Relaxed structures from a DFT study of a Ge vacancy near the interface of pseudomorphic Si0.75Ge0.25 on Si(001)

They can include metastable forms and reference structures, such as a clean host or a free molecule. Learned potentials proposed many of the starting structures, and made any amorphous part.

A periodic cell (Ge29Si210), relaxed in HSE06:
239
Lattice="12.174 0 0 0 12.174 0 0 0 32.9198" pbc="T T T"
Si 7.913 0.601 0.701
Si 11.563 1.854 0.702
Si 3.036 3.026 0.731
Si 6.679 4.295 0.709
Ge 10.342 5.476 0.725
Si 1.829 6.682 0.722
Si 5.467 7.928 0.724
Ge 9.118 9.138 0.724
Ge 0.63 10.305 0.701
Si 4.27 11.564 0.733
Ge 0.012 0.023 2.102
Si 3.655 1.207 2.111
Ge 7.307 2.446 2.103
Si 10.969 3.633 2.119
Si 2.407 4.848 2.08
Si 6.109 6.119 2.084
Si 9.752 7.313 2.136
Si 1.23 8.476 2.128
Si 4.856 9.739 2.114
Si 8.47 10.981 2.107
Si 1.856 0.596 3.502
Si 5.467 1.797 3.493
Si 9.165 3.032 3.498
Si 0.601 4.274 3.48
Ge 4.249 5.496 3.468
Si 7.919 6.725 3.47
Si 11.579 7.894 3.5
Si 3.036 9.132 3.496
Si 6.673 10.357 3.49
Ge 10.308 11.568 3.521
Si 7.314 8.535 4.837
Si 6.09 0.005 4.874
Si 9.725 1.247 4.919
Ge 1.204 2.432 4.896
Ge 4.869 3.626 4.919
Ge 8.538 4.883 4.88
Si -0.001 6.075 4.88
Si 3.608 7.318 4.877
Si 10.974 9.708 4.861
Si 2.448 10.956 4.872
Ge 5.491 7.882 6.233
Si 4.252 11.617 6.226
Si 7.9 0.646 6.255
Si 11.532 1.828 6.308
Si 3.016 3.053 6.324
Si 6.721 4.25 6.301
Si 10.385 5.463 6.289
Si 1.808 6.679 6.258
Ge 9.155 9.11 6.275
Ge 0.599 10.337 6.296
Si 3.653 1.227 7.65
Ge 4.884 9.788 7.619
Si 0.001 0.034 7.689
Si 7.336 2.438 7.66
Si 10.959 3.652 7.686
Si 2.397 4.881 7.664
Si 6.087 6.048 7.66
Si 9.721 7.242 7.665
Si 1.171 8.444 7.671
Ge 8.58 11.032 7.702
Si 1.834 0.626 9.029
Si 5.494 1.849 8.982
Si 4.245 5.449 8.992
Si 7.909 6.649 9.021
Ge 3.004 9.132 9.02
Si 6.717 10.368 9.022
Si 9.146 3.039 9.07
Si 0.594 4.256 9.076
Ge 11.511 7.823 9.141
Si 10.424 11.665 9.158
Si 4.867 3.644 10.348
Ge 6.153 0.044 10.395
Si 1.268 2.448 10.414
Si 8.478 4.843 10.417
Ge 3.623 7.252 10.427
Ge 7.295 8.509 10.393
Si 2.395 10.981 10.389
Si 10.953 9.764 10.452
Si 9.857 1.36 10.576
Si 12.078 5.922 10.601
Si 3.094 3.047 11.733
Si 6.639 4.264 11.728
Si 7.99 0.66 11.815
Si 1.773 6.64 11.823
Si 5.472 7.867 11.803
Si 9.123 9.154 11.788
Si 0.622 10.353 11.778
Ge 4.247 11.583 11.769
Ge 11.755 2.08 12.096
Ge 10.162 5.223 12.102
Si 3.642 1.246 13.145
Si 7.338 2.507 13.102
Si 2.428 4.808 13.128
Si 1.222 8.519 13.133
Si 6.059 6.055 13.156
Si 9.64 7.321 13.162
Ge 4.879 9.712 13.189
Si 8.545 10.978 13.163
Si 0.065 12.155 13.184
Si 9.218 3.379 14.214
Si 0.508 3.945 14.183
Si 1.89 0.52 14.538
Ge 5.506 1.854 14.523
Si 4.23 5.453 14.522
Si 7.84 6.757 14.547
Ge 11.523 7.922 14.495
Si 3.017 9.082 14.547
Si 6.732 10.381 14.546
Si 10.382 11.585 14.499
Ge 9.779 1.406 15.703
Ge 12.127 5.882 15.71
Si 8.498 4.921 15.845
Si 6.103 0.004 15.907
Ge 1.239 2.392 15.857
Si 4.871 3.683 15.912
Si 3.638 7.267 15.888
Si 7.276 8.563 15.915
Si 10.943 9.776 15.909
Si 2.465 10.903 15.914
Si 7.942 0.687 17.187
Si 6.704 4.275 17.24
Si 10.319 5.453 17.228
Si 1.796 6.606 17.182
Si 11.558 1.841 17.251
Si 3.068 3.055 17.263
Si 5.455 7.919 17.258
Si 9.125 9.145 17.259
Si 0.608 10.345 17.257
Si 4.277 11.554 17.265
Si 12.161 0.002 18.607
Si 3.651 1.212 18.61
Si 7.308 2.453 18.605
Si 10.944 3.654 18.616
Si 2.428 4.859 18.62
Si 6.094 6.097 18.608
Si 9.749 7.302 18.595
Si 1.195 8.468 18.561
Si 4.865 9.735 18.631
Si 8.536 11.009 18.575
Si 1.816 0.613 19.968
Si 5.48 1.83 19.968
Si 9.127 3.045 19.983
Si 0.598 4.261 19.979
Si 4.264 5.48 19.97
Si 7.923 6.7 19.968
Si 11.564 7.904 19.968
Si 3.019 9.105 19.951
Si 6.71 10.371 19.955
Si 10.345 11.57 19.977
Si 6.085 0.004 21.334
Si 9.734 1.218 21.345
Si 1.21 2.434 21.34
Si 4.868 3.654 21.335
Si 8.521 4.875 21.341
Si 12.172 6.087 21.343
Si 3.65 7.304 21.334
Si 7.318 8.537 21.322
Si 10.954 9.736 21.331
Si 2.417 10.944 21.318
Si 7.909 0.608 22.706
Si 11.561 1.827 22.708
Si 3.04 3.045 22.699
Si 6.694 4.264 22.701
Si 10.346 5.479 22.707
Si 1.826 6.696 22.703
Si 5.484 7.923 22.686
Si 9.133 9.131 22.703
Si 0.601 10.348 22.699
Si 4.25 11.559 22.683
Si 12.169 -0.001 24.069
Si 3.646 1.212 24.056
Si 7.301 2.436 24.067
Si 10.954 3.653 24.072
Si 2.433 4.87 24.067
Si 6.087 6.095 24.059
Si 9.738 7.305 24.07
Si 1.215 8.524 24.066
Si 4.868 9.742 24.057
Si 8.52 10.957 24.069
Si 1.823 0.611 25.43
Si 5.472 1.822 25.424
Si 9.126 3.042 25.434
Si 0.607 4.263 25.434
Si 4.261 5.482 25.426
Si 7.911 6.696 25.431
Si 11.564 7.915 25.434
Si 3.043 9.134 25.426
Si 6.691 10.347 25.429
Si 10.345 11.567 25.436
Si 6.082 0 26.794
Si 9.736 1.219 26.803
Si 1.216 2.438 26.798
Si 4.867 3.652 26.789
Si 8.516 4.867 26.798
Si 12.171 6.089 26.8
Si 3.65 7.307 26.791
Si 7.302 8.521 26.795
Si 10.955 9.74 26.8
Si 2.435 10.96 26.794
Si 7.906 0.608 28.162
Si 11.566 1.831 28.166
Si 3.045 3.047 28.16
Si 6.688 4.256 28.162
Si 10.342 5.475 28.162
Si 1.827 6.7 28.16
Si 5.476 7.91 28.156
Si 9.127 9.133 28.163
Si 0.611 10.351 28.16
Si 4.258 11.568 28.163
Si 0.005 0.003 29.526
Si 3.653 1.224 29.531
Si 7.295 2.431 29.531
Si 10.954 3.654 29.536
Si 2.436 4.874 29.525
Si 6.074 6.082 29.525
Si 9.73 7.301 29.523
Si 1.221 8.526 29.526
Si 4.871 9.736 29.519
Si 8.518 10.96 29.529
Si 1.829 0.61 30.896
Si 5.473 1.829 30.909
Si 9.121 3.04 30.895
Si 0.616 4.265 30.893
Si 4.253 5.479 30.904
Si 7.898 6.697 30.885
Si 11.562 7.908 30.877
Si 3.054 9.125 30.892
Si 6.688 10.35 30.891
Si 10.35 11.574 30.886
Si 8.491 4.868 32.245
Si 7.27 8.515 32.249
Si 10.952 9.735 32.224
Si 2.476 10.961 32.248
Si 9.74 1.219 32.266
Si 1.221 2.438 32.262
Si 4.854 3.654 32.279
Si 0.02 6.099 32.251
Si 3.649 7.305 32.276
Si 6.084 12.171 32.269

A periodic cell (Ge59Si420, charge +2), relaxed in HSE06:
479
Lattice="12.174 12.174 0 -12.174 12.174 0 0 0 32.9198" pbc="T T T"
Si -0.61 1.855 0.692
Ge -1.83 5.475 0.714
Si 1.829 6.684 0.709
Si -6.705 7.927 0.705
Si 5.468 7.927 0.705
Ge -3.053 9.135 0.712
Ge 9.119 9.136 0.713
Ge 0.633 10.306 0.69
Si -7.904 11.566 0.715
Si 4.271 11.565 0.715
Si -4.26 12.773 0.683
Si 7.915 12.772 0.687
Si -0.61 14.029 0.689
Si -9.137 15.203 0.713
Si 3.039 15.205 0.709
Si -5.496 16.463 0.686
Si 6.68 16.464 0.69
Ge -1.831 17.649 0.712
Si 1.83 18.857 0.706
Ge 0.63 22.481 0.688
Ge 0.013 0.024 2.087
Si -1.204 3.633 2.106
Si 2.404 4.849 2.06
Si -6.065 6.114 2.056
Si 6.106 6.111 2.052
Si -2.421 7.311 2.12
Si 1.234 8.478 2.113
Si -7.317 9.739 2.086
Si 4.857 9.739 2.089
Si -3.704 10.98 2.085
Si 8.469 10.979 2.092
Ge 0.015 12.199 2.084
Si -8.516 13.386 2.084
Si 3.661 13.389 2.078
Ge -4.865 14.618 2.079
Ge 7.312 14.618 2.082
Si -1.204 15.807 2.103
Si 2.407 17.023 2.057
Si -2.422 19.484 2.119
Si 1.232 20.651 2.106
Ge 4.249 5.498 3.437
Si -4.259 6.716 3.442
Ge 4.249 17.67 3.437
Si -4.263 18.886 3.434
Si -3.009 3.029 3.479
Si 0.603 4.275 3.462
Si -0.591 7.894 3.479
Si -9.134 9.136 3.465
Si 3.045 9.135 3.473
Si -5.504 10.355 3.46
Si 6.666 10.354 3.468
Ge -1.868 11.57 3.494
Ge 10.306 11.568 3.5
Si -10.312 12.779 3.474
Si 1.867 12.783 3.465
Si -6.705 13.971 3.462
Si 5.47 13.969 3.461
Si -3.011 15.203 3.474
Si 0.604 16.449 3.457
Si -0.591 20.067 3.475
Si 3.616 7.316 4.85
Si -4.875 8.526 4.795
Si 7.296 8.513 4.793
Si -1.2 9.713 4.829
Si -9.71 10.966 4.832
Si 2.47 10.977 4.827
Si -6.088 12.176 4.838
Si 6.085 12.179 4.847
Si 3.613 19.495 4.839
Si -1.197 21.878 4.831
Ge 1.208 2.434 4.872
Ge -3.638 4.88 4.855
Si 0.005 6.078 4.859
Si -2.455 13.419 4.892
Si 9.721 13.418 4.898
Ge 1.212 14.609 4.866
Ge -7.308 15.801 4.877
Ge 4.874 15.799 4.875
Ge -3.642 17.053 4.85
Si 0.008 18.251 4.854
Si 1.822 6.684 6.228
Ge -6.691 7.883 6.204
Ge 5.491 7.879 6.22
Ge -3.031 9.09 6.215
Ge 0.622 10.37 6.224
Si -7.914 11.618 6.201
Si 4.256 11.619 6.212
Si -4.288 12.817 6.222
Si 7.887 12.815 6.225
Si -1.789 17.636 6.247
Si 1.825 18.855 6.223
Ge -3.037 21.252 6.205
Ge 0.615 22.529 6.239
Si -0.641 1.825 6.277
Si 3.028 3.052 6.287
Si -1.788 5.465 6.257
Si -0.64 14.002 6.266
Si 3.033 15.221 6.284
Si -5.467 16.429 6.263
Si 6.711 16.424 6.265
Si 0 0.025 7.65
Si -1.215 3.651 7.646
Si 2.427 4.88 7.626
Si -2.452 7.25 7.624
Si 1.207 8.502 7.585
Ge -7.29 9.787 7.595
Ge 4.884 9.787 7.605
Ge -3.632 10.996 7.633
Ge 8.543 10.973 7.616
Si -0.002 12.212 7.646
Si -8.522 13.4 7.619
Si 3.651 13.409 7.635
Si -4.882 14.612 7.613
Si 7.307 14.612 7.623
Si -1.215 15.825 7.634
Si 2.443 17.054 7.615
Si -6.082 18.213 7.647
Si 6.085 18.225 7.623
Si -2.45 19.41 7.622
Si 1.21 20.65 7.603
Si 0.614 4.272 9.006
Si 4.257 5.449 8.993
Si -4.269 6.643 8.977
Ge -0.619 7.921 9.006
Ge 3.004 9.147 9.003
Si -5.464 10.353 9.006
Si 6.717 10.353 9.005
Si 10.378 11.569 9.029
Si -10.341 12.809 8.993
Si 1.817 12.802 9.005
Si -6.702 14.031 8.979
Si 5.482 14.024 8.984
Si -3.054 15.204 8.979
Si 9.127 15.199 9.002
Si 0.622 16.442 8.982
Si 4.268 17.616 8.988
Si -4.245 18.819 9.001
Ge -0.639 20.07 9.03
Ge 3.01 21.321 9.005
Si -1.777 11.594 9.05
Si 1.253 2.458 10.361
Si -3.687 4.839 10.356
Si 0.023 6.082 10.391
Ge 3.654 7.273 10.414
Ge -4.859 8.498 10.378
Ge 7.317 8.496 10.386
Si -1.228 9.77 10.422
Si -9.798 10.991 10.374
Si 2.377 10.994 10.381
Ge -6.066 12.201 10.372
Ge 6.124 12.196 10.382
Si -2.461 13.431 10.396
Si 9.736 13.379 10.373
Si 1.261 14.668 10.373
Si -7.319 15.82 10.378
Si 4.88 15.818 10.378
Si -3.679 16.973 10.384
Si 0.048 18.202 10.419
Ge 3.67 19.443 10.403
Si -1.214 21.929 10.424
Ge -0.58 1.798 11.749
Ge -1.857 5.508 11.738
Si 3.04 3.07 11.762
Si 1.798 6.697 11.797
Si -6.673 7.867 11.8
Si 5.495 7.874 11.8
Si -3.042 9.157 11.784
Si 0.593 10.383 11.762
Ge -7.954 11.582 11.766
Ge 4.226 11.577 11.766
Si -4.231 12.791 11.79
Si 7.964 12.778 11.792
Ge -0.584 14.028 11.768
Si 3.064 15.227 11.759
Si -5.505 16.437 11.752
Si 6.693 16.417 11.756
Ge -1.828 17.598 11.789
Si 1.822 18.857 11.795
Si -3.021 21.291 11.776
Si 0.614 22.521 11.774
Si -2.492 7.332 13.144
Si 1.222 8.555 13.135
Si -8.545 13.431 13.142
Si 3.616 13.413 13.15
Si -4.818 14.644 13.094
Si 7.331 14.611 13.128
Si 2.404 17.022 13.123
Si 1.243 20.703 13.126
Ge -1.218 3.659 13.18
Si 2.44 4.882 13.153
Ge -7.295 9.711 13.184
Ge 4.879 9.712 13.191
Si 8.547 10.94 13.164
Si -3.649 10.966 13.156
Si -0.003 12.181 13.204
Si -6.085 18.239 13.162
Si 6.073 18.218 13.155
Si -2.46 19.46 13.182
Si 0.024 24.314 13.166
Si 0.646 4.262 14.526
Si 4.257 5.485 14.528
Si -4.289 6.693 14.531
Ge -0.633 7.945 14.514
Si -1.83 11.545 14.524
Si 10.364 11.557 14.521
Si 1.842 12.739 14.527
Si -10.328 12.756 14.523
Ge -6.673 14.018 14.542
Ge 5.482 13.999 14.527
Si 9.093 15.245 14.541
Si -3.064 15.27 14.523
Si 0.572 16.398 14.465
Si 4.231 17.638 14.535
Si -4.284 18.885 14.536
Ge -0.613 20.136 14.519
Si 3.014 9.107 14.556
Si -5.443 10.354 14.553
Si 6.735 10.357 14.555
Si 3.019 21.283 14.555
Ge 1.234 2.421 15.92
Si -3.669 4.886 15.908
Ge 0.015 6.073 15.933
Si 3.654 7.297 15.911
Si -4.868 8.518 15.903
Si 7.311 8.533 15.915
Si -1.232 9.766 15.934
Si -9.737 10.946 15.902
Si 2.431 10.933 15.913
Si 6.087 12.15 15.928
Si -6.081 12.153 15.919
Ge -2.421 13.412 15.886
Ge 9.718 13.395 15.913
Ge 1.187 14.58 15.891
Si -7.299 15.866 15.92
Si 4.865 15.85 15.916
Si -3.633 17.085 15.894
Ge -0.023 18.223 15.893
Si 3.649 19.465 15.9
Si -1.229 21.956 15.936
Si -0.615 1.829 17.316
Si -1.856 5.466 17.295
Si 1.861 6.702 17.311
Si -6.696 7.914 17.265
Si 5.48 7.922 17.267
Si -3.052 9.127 17.28
Si 9.129 9.135 17.285
Si 0.604 10.355 17.282
Si -7.92 11.559 17.273
Si 4.252 11.552 17.273
Si -4.297 12.791 17.294
Si 7.879 12.769 17.308
Si -0.618 14.001 17.335
Si -9.095 15.229 17.303
Si 3.062 15.243 17.283
Si -5.469 16.437 17.269
Si 6.691 16.449 17.279
Si -1.851 17.644 17.314
Si 1.86 18.851 17.286
Si 0.612 22.536 17.278
Si -6.092 6.095 18.64
Si 6.101 6.1 18.632
Si -2.438 7.305 18.645
Si 1.221 8.529 18.648
Si -7.308 9.735 18.633
Si 4.866 9.736 18.644
Si -3.65 10.957 18.639
Si -8.509 13.388 18.643
Si 3.641 13.386 18.627
Si -4.87 14.622 18.646
Si 7.292 14.616 18.642
Si 1.21 20.693 18.625
Si 0 0 18.656
Si -1.228 3.654 18.66
Si 2.447 4.87 18.661
Si 8.513 10.951 18.657
Si -0.001 12.163 18.663
Si -1.23 15.829 18.673
Si 2.432 17.039 18.659
Si -2.437 19.49 18.653
Si 0.608 4.264 20.009
Si 4.277 5.478 20.007
Si -4.265 6.701 20.005
Si -0.608 7.912 20.003
Si 3.044 9.135 20.01
Si 6.687 10.344 20.012
Si -5.484 10.351 19.998
Si -1.833 11.56 20.013
Si 10.345 11.562 20.01
Si -10.343 12.787 20.005
Si 1.827 12.786 20.009
Si -6.695 14 20.011
Si 5.466 14.006 19.999
Si -3.053 15.215 20.024
Si 9.119 15.215 20.012
Si 0.605 16.438 20.019
Si 4.265 17.656 20.011
Si -4.262 18.877 20.011
Si -0.604 20.088 20.005
Si 3.04 21.299 19.994
Si 1.217 2.437 21.366
Si -3.658 4.872 21.366
Si 0.001 6.089 21.368
Si 3.658 7.306 21.366
Si -4.871 8.527 21.364
Si 7.299 8.524 21.375
Si -1.22 9.734 21.369
Si -9.74 10.954 21.359
Si 2.437 10.96 21.37
Si -6.084 12.173 21.366
Si 6.079 12.177 21.362
Si -2.44 13.386 21.375
Si 9.733 13.389 21.369
Si 1.215 14.609 21.372
Si -7.3 15.828 21.371
Si 4.865 15.826 21.368
Si -3.657 17.049 21.373
Si 0 18.267 21.373
Si 3.648 19.482 21.365
Si -1.218 21.912 21.369
Si -0.611 1.827 22.726
Si 3.042 3.046 22.727
Si -1.828 5.479 22.725
Si 1.828 6.696 22.726
Si -6.698 7.917 22.724
Si 5.476 7.914 22.734
Si -3.046 9.129 22.73
Si 9.129 9.13 22.73
Si 0.607 10.349 22.727
Si -7.915 11.564 22.722
Si 4.26 11.569 22.731
Si -4.263 12.777 22.734
Si 7.907 12.782 22.726
Si -0.611 13.999 22.73
Si 3.04 15.221 22.73
Si -5.479 16.435 22.735
Si 6.693 16.435 22.728
Si -1.828 17.655 22.73
Si 1.826 18.874 22.731
Si 0.609 22.524 22.726
Si -0.002 0.002 24.087
Si -1.219 3.653 24.086
Si 2.434 4.871 24.088
Si -6.089 6.089 24.085
Si 6.085 6.087 24.093
Si -2.436 7.302 24.087
Si 1.218 8.523 24.086
Si -7.306 9.741 24.086
Si 4.869 9.742 24.09
Si -3.653 10.954 24.093
Si 8.518 10.957 24.089
Si -0.002 12.174 24.09
Si -8.524 13.392 24.083
Si 3.65 13.395 24.09
Si -4.87 14.606 24.091
Si 7.302 14.608 24.087
Si -1.219 15.827 24.09
Si 2.432 17.047 24.089
Si -2.437 19.479 24.091
Si 1.216 20.7 24.089
Si 0.607 4.263 25.447
Si 4.258 5.478 25.449
Si -4.262 6.693 25.447
Si -0.61 7.913 25.447
Si -9.131 9.134 25.447
Si 3.042 9.134 25.448
Si -5.481 10.346 25.45
Si 10.346 11.568 25.449
Si -10.35 12.786 25.446
Si 1.824 12.786 25.449
Si -6.699 13.998 25.446
Si 5.477 14 25.448
Si 9.129 15.216 25.447
Si 0.607 16.438 25.45
Si 4.26 17.654 25.447
Si -0.61 20.089 25.45
Si 6.694 10.347 25.45
Si -1.827 11.566 25.452
Si -3.045 15.215 25.451
Si -4.261 18.868 25.451
Si 1.217 2.438 26.808
Si -3.656 4.866 26.808
Si -0.002 6.088 26.809
Si 3.65 7.306 26.805
Si -4.869 8.519 26.807
Si 7.305 8.521 26.809
Si -1.217 9.739 26.809
Si -9.74 10.961 26.806
Si 2.434 10.96 26.808
Si -6.091 12.173 26.808
Si 6.084 12.174 26.809
Si -2.435 13.392 26.814
Si 9.738 13.393 26.812
Si 1.217 14.613 26.81
Si -7.307 15.824 26.806
Si 4.869 15.827 26.806
Si -3.656 17.04 26.811
Si -0.003 18.263 26.811
Si 3.65 19.481 26.804
Si -1.219 21.915 26.809
Si -0.608 1.83 28.172
Si 3.044 3.046 28.169
Si -1.83 5.474 28.168
Si 1.826 6.699 28.167
Si -6.696 7.91 28.163
Si 5.477 7.91 28.164
Si -3.044 9.132 28.169
Si 9.129 9.133 28.17
Si 0.61 10.349 28.167
Si -7.916 11.567 28.17
Si 4.258 11.568 28.171
Si -4.266 12.782 28.169
Si 7.909 12.783 28.169
Si -0.607 14.004 28.173
Si 3.045 15.22 28.168
Si -5.484 16.431 28.17
Si 6.692 16.431 28.17
Si -1.83 17.648 28.169
Si 1.827 18.873 28.167
Si 0.61 22.525 28.166
Si 0.005 0.003 29.527
Si -1.218 3.654 29.537
Si 2.436 4.873 29.527
Si 6.077 6.083 29.527
Si -2.441 7.3 29.524
Si 1.221 8.525 29.528
Si -7.302 9.735 29.52
Si 4.872 9.735 29.521
Si -3.653 10.959 29.53
Si 8.52 10.96 29.531
Si 0.005 12.176 29.527
Si -8.523 13.396 29.532
Si 3.653 13.396 29.533
Si -4.877 14.605 29.532
Si 7.298 14.605 29.532
Si -1.218 15.828 29.537
Si 2.437 17.048 29.526
Si 6.078 18.257 29.526
Si -2.442 19.475 29.524
Si 1.221 20.7 29.527
Si 0.616 4.265 30.891
Si 4.254 5.479 30.898
Si -4.273 6.696 30.881
Si -0.611 7.907 30.875
Si -9.12 9.125 30.887
Si 3.054 9.125 30.887
Si -5.484 10.349 30.886
Si 6.69 10.35 30.887
Si -1.822 11.573 30.884
Si 10.351 11.574 30.884
Si -10.346 12.784 30.893
Si 1.829 12.783 30.892
Si -6.701 14.001 30.901
Si 5.475 14.002 30.902
Si -3.051 15.213 30.89
Si 9.124 15.213 30.892
Si 0.616 16.439 30.889
Si 4.256 17.654 30.897
Si -4.273 18.87 30.881
Si -0.611 20.082 30.875
Si -3.68 4.867 32.236
Si 0.02 6.098 32.244
Si -4.9 8.515 32.239
Si 7.273 8.515 32.24
Si -1.22 9.735 32.218
Si -9.698 10.961 32.237
Si 2.476 10.96 32.238
Si -3.681 17.04 32.235
Si 0.02 18.272 32.242
Si -1.222 21.91 32.218
Si 1.22 2.438 32.254
Si 3.649 7.304 32.266
Si -6.089 12.171 32.256
Si 6.087 12.171 32.258
Si -2.431 13.392 32.257
Si 9.743 13.392 32.258
Si 1.221 14.612 32.252
Si -7.32 15.827 32.264
Si 4.857 15.829 32.263
Si 3.65 19.478 32.264
